Relaxed point defects in TiN4Si2 (P63/mmc)

Each is one defect in a periodic cell, named by the atoms that it adds and removes. Nearby atoms may have rearranged, and its site needn't be the most stable one. Unless it was free, the lattice is the bulk crystal's, which may come from another functional.

One N vacancy (N71Si36Ti18, net moment 3 μB), relaxed in r2SCAN:
125
Lattice="-8.7518 0 0 4.3759 -7.5792 0 0 0 19.8786" pbc="T T T"
Si -4.376 -5.895 0.937
N -2.933 -6.728 1.427
N 2.932 -6.728 1.427
N -4.376 -4.228 1.427
N -0.001 -6.736 1.535
N -1.459 -4.21 1.519
N 1.458 -4.21 1.519
N -5.836 -1.684 1.535
N -2.917 -1.684 1.535
N -0.001 -1.684 1.519
Si -1.468 -5.888 2.021
Si 1.467 -5.888 2.021
Si -5.836 -3.379 2.021
Si -2.917 -3.379 2.021
Si -0.001 -3.368 2.032
Si -7.303 -0.838 2.021
Si -1.45 -0.838 2.021
Si -4.376 -0.842 2.051
N -1.477 -5.908 3.751
N 1.476 -5.908 3.751
N -5.814 -3.377 3.751
N -2.939 -3.377 3.751
N -0.001 -3.368 3.771
N -7.291 -0.819 3.751
N -4.376 -0.842 3.786
N -1.462 -0.819 3.751
Ti -1.472 -7.572 4.969
Ti 1.471 -7.572 4.969
N -4.376 -5.895 4.969
Ti -2.78 -4.973 4.97
Ti -0.001 -5.036 4.97
Ti 2.779 -4.973 4.97
Ti -4.376 -2.541 4.969
Ti -1.445 -2.534 4.97
Ti 1.444 -2.534 4.97
Ti -0.001 -0.159 4.97
N -1.477 -5.908 6.188
N 1.476 -5.908 6.188
N -5.814 -3.377 6.188
N -2.939 -3.377 6.188
N -0.001 -3.368 6.169
N -7.291 -0.819 6.188
N -4.376 -0.842 6.153
N -1.462 -0.819 6.188
Si -1.467 -5.888 7.918
Si 1.466 -5.888 7.918
Si -5.836 -3.379 7.918
Si -2.916 -3.379 7.918
Si -0.001 -3.368 7.908
Si -7.303 -0.838 7.918
Si -4.376 -0.842 7.888
Si -1.45 -0.838 7.918
N -0.001 -6.736 8.405
N -1.459 -4.21 8.421
N 1.458 -4.21 8.421
N -5.836 -1.684 8.405
N -2.917 -1.684 8.405
N -0.001 -1.684 8.421
N -2.934 -6.728 8.511
N 2.932 -6.728 8.511
N -4.376 -4.229 8.511
Si -4.376 -5.895 9.001
N -4.376 -5.895 11.242
N -1.458 -5.892 11.475
N 1.457 -5.892 11.475
N -5.838 -3.369 11.475
N -2.915 -3.369 11.475
N -0.001 -3.368 11.493
N -7.296 -0.844 11.475
N -4.376 -0.842 11.485
N -1.457 -0.844 11.475
Si -2.89 -6.753 11.975
Si 2.889 -6.753 11.975
Si -0.001 -6.738 11.983
Si -4.376 -4.178 11.975
Si -1.457 -4.209 11.993
Si 1.456 -4.209 11.993
Si -5.834 -1.684 11.983
Si -2.919 -1.684 11.983
Si -0.001 -1.687 11.993
N -2.95 -6.718 13.7
N -0.001 -6.718 13.713
N 2.949 -6.718 13.7
N -4.376 -4.248 13.7
N -1.464 -4.213 13.726
N 1.463 -4.213 13.726
N -5.851 -1.693 13.713
N -2.902 -1.693 13.713
N -0.001 -1.679 13.726
Ti -4.376 -7.576 14.909
Ti -5.832 -5.054 14.909
Ti -2.921 -5.054 14.909
Ti -0.001 -5.056 14.91
Ti -7.29 -2.524 14.91
Ti -4.376 -2.487 14.909
Ti -1.462 -2.524 14.91
Ti -5.801 -0.02 14.909
Ti -2.952 -0.02 14.909
N -2.95 -6.718 16.118
N -0.001 -6.719 16.106
N 2.948 -6.718 16.118
N -4.376 -4.247 16.118
N -1.463 -4.213 16.093
N 1.462 -4.213 16.093
N -5.851 -1.693 16.106
N -2.902 -1.693 16.106
N -0.001 -1.679 16.093
Si -2.89 -6.753 17.843
Si 2.889 -6.753 17.843
Si -0.001 -6.738 17.836
Si -4.376 -4.178 17.843
Si -1.457 -4.209 17.826
Si 1.455 -4.209 17.826
Si -5.834 -1.684 17.836
Si -2.919 -1.684 17.836
Si -0.001 -1.687 17.826
N -1.458 -5.892 18.344
N 1.457 -5.892 18.344
N -5.838 -3.369 18.344
N -2.915 -3.369 18.344
N -0.001 -3.368 18.326
N -7.296 -0.844 18.344
N -4.376 -0.842 18.334
N -1.457 -0.844 18.344
N -4.376 -5.895 18.577
